Relaxed structures from a DFT study of a free-standing (10-10) film of 12 cation layers cut from α (corundum, R-3c) Al2O3; indexed on a 4.8 × 4.8 × 13.0 Å cell, with 9 H2O taken up on each face per 62 Å² cell

They can include metastable forms, forms that only their symmetry keeps from distorting, and reference structures, such as a clean host or a free molecule. Many lattices were held, and may come from another functional. Learned potentials proposed many of the starting structures, and made any amorphous part.

A film (48 Al, 36 H and 90 O atoms), relaxed in r2SCAN+rVV10:
174
Lattice="4.7496 0 0 0 12.9631 0 0 0 37.7" pbc="T T F"
H 2.413 5.872 7.017
H 3.587 12.319 7.166
O 1.695 6.231 7.546
H 1.011 5.505 7.664
O 3.418 12.068 8.076
O 4.726 4.4 8.192
H 3.421 12.908 8.607
H 0.563 3.771 8.652
H 4.217 4.803 8.934
H 1.73 7.213 8.921
H 3.214 10.28 9.084
H 2.418 5.42 9.239
H 1.816 11.937 9.193
H 2.442 2.268 9.734
H 2.224 8.554 9.709
O 3.158 1.102 9.825
O 1.664 7.681 9.788
O 1.678 3.02 9.926
O 3.135 9.719 9.868
O 2.995 5.399 10.016
O 1.536 11.922 10.116
H 4.048 1.32 10.159
H 1.02 2.412 10.35
H 0.093 9.778 10.544
H 4.426 7.56 10.582
H 4.463 11.901 10.596
H 4.591 4.14 11.129
Al 2.327 0.28 11.276
O 4.018 3.346 11.282
Al 2.345 4.135 11.312
O 0.909 5.397 11.347
Al 2.272 6.663 11.282
O 0.729 9.69 11.279
Al 2.304 10.603 11.256
O 3.813 11.929 11.331
O 3.936 7.518 11.418
O 0.735 1.097 11.471
O 3.084 5.416 12.575
O 1.66 11.89 12.558
O 3.285 1.097 12.674
Al 4.743 2.374 12.659
Al 4.743 6.186 12.699
O 1.417 7.555 12.659
Al 4.717 8.864 12.688
O 3.073 9.716 12.738
Al 0.028 12.772 12.714
O 1.635 3.248 12.788
O 3.996 7.554 13.914
O 0.722 1.082 13.975
Al 2.344 8.398 14.033
O 0.905 9.713 14.043
Al 2.372 11.038 14.031
Al 2.371 1.923 14.05
O 3.823 3.234 14.06
Al 2.367 4.55 14.053
O 0.718 5.395 14.185
O 4.02 11.881 14.15
O 1.641 3.238 15.317
O 3.095 9.715 15.286
Al 4.739 0.237 15.436
Al 4.74 4.069 15.428
O 3.283 5.401 15.423
Al 4.732 6.715 15.421
Al 4.744 10.56 15.413
O 1.449 11.872 15.415
O 3.092 1.073 15.537
O 1.63 7.559 15.523
O 0.714 5.399 16.69
O 4.013 11.874 16.675
O 0.912 1.073 16.802
Al 2.367 2.394 16.796
Al 2.36 6.235 16.794
O 3.815 7.56 16.785
Al 2.364 8.879 16.78
Al 2.366 12.716 16.788
O 4.013 3.235 16.911
O 0.718 9.716 16.896
O 1.636 7.556 18.05
O 3.096 1.073 18.052
Al 4.741 1.916 18.168
O 1.447 3.236 18.168
Al 4.74 4.557 18.169
Al 4.738 8.396 18.16
O 3.285 9.716 18.154
Al 4.741 11.035 18.159
O 3.092 5.398 18.278
O 1.639 11.874 18.269
O 4.014 3.237 19.428
O 0.717 9.714 19.418
Al 2.367 0.232 19.529
Al 2.367 4.076 19.538
O 0.91 5.395 19.543
Al 2.364 6.716 19.536
Al 2.365 10.555 19.528
O 3.822 11.876 19.529
O 0.722 1.075 19.645
O 4.012 7.556 19.647
O 3.094 5.396 20.8
O 1.639 11.876 20.786
O 3.288 1.076 20.895
Al 4.742 2.395 20.909
Al 4.741 6.233 20.916
O 1.441 7.552 20.911
Al 4.736 8.877 20.902
Al 4.742 12.718 20.901
O 1.64 3.237 21.021
O 3.09 9.713 21.006
O 0.719 1.076 22.16
O 4.006 7.553 22.173
Al 2.366 1.912 22.26
O 3.826 3.24 22.281
Al 2.371 4.553 22.284
Al 2.359 8.397 22.275
O 0.909 9.711 22.273
Al 2.367 11.043 22.269
O 0.722 5.397 22.41
O 4.018 11.874 22.379
O 1.648 3.232 23.546
O 3.095 9.718 23.511
Al 4.749 0.226 23.646
Al 4.745 10.561 23.644
O 1.451 11.877 23.636
O 3.099 1.067 23.721
Al 0 4.074 23.665
O 3.282 5.399 23.654
Al 4.722 6.715 23.664
O 1.624 7.558 23.782
O 4.013 11.864 24.909
O 0.913 1.052 25.023
Al 2.406 2.34 24.983
O 0.701 5.397 24.958
Al 2.346 6.248 25.008
O 3.795 7.557 25.038
Al 2.371 8.926 24.998
Al 2.372 12.738 25.037
O 4.038 3.223 25.139
O 0.713 9.696 25.122
O 3.114 1.052 26.226
O 1.565 7.594 26.278
O 3.288 9.716 26.349
Al 4.706 1.87 26.421
O 1.442 3.184 26.364
Al 4.683 4.509 26.44
O 3.108 5.423 26.417
Al 4.651 8.449 26.415
Al 4.724 10.977 26.385
O 1.647 11.767 26.414
H 2.22 10.973 26.568
H 2.091 3.212 27.101
H 2.055 7.553 27.114
H 2.472 5.335 27.152
H 3.401 12.703 27.344
H 1.678 0.83 27.536
O 3.916 3.19 27.581
O 0.625 9.714 27.68
O 0.765 5.395 27.826
O 4.057 12.094 27.77
O 0.789 1.049 27.872
O 4.044 7.431 27.909
H 4.605 6.558 27.989
H 0.072 12.844 27.963
H 4.191 3.177 28.504
H 0.05 9.691 28.459
H 0.851 4.831 28.608
H 4.109 7.901 28.775
H 1.845 10.316 28.762
H 2.941 11.348 29.041
H 1.068 2.216 29.078
O 2.353 10.721 29.503
O 1.074 3.059 29.605
H 3.388 9.618 30.028
O 4.075 8.894 30.146
H 1.331 2.822 30.499
H 0.038 9.251 30.683
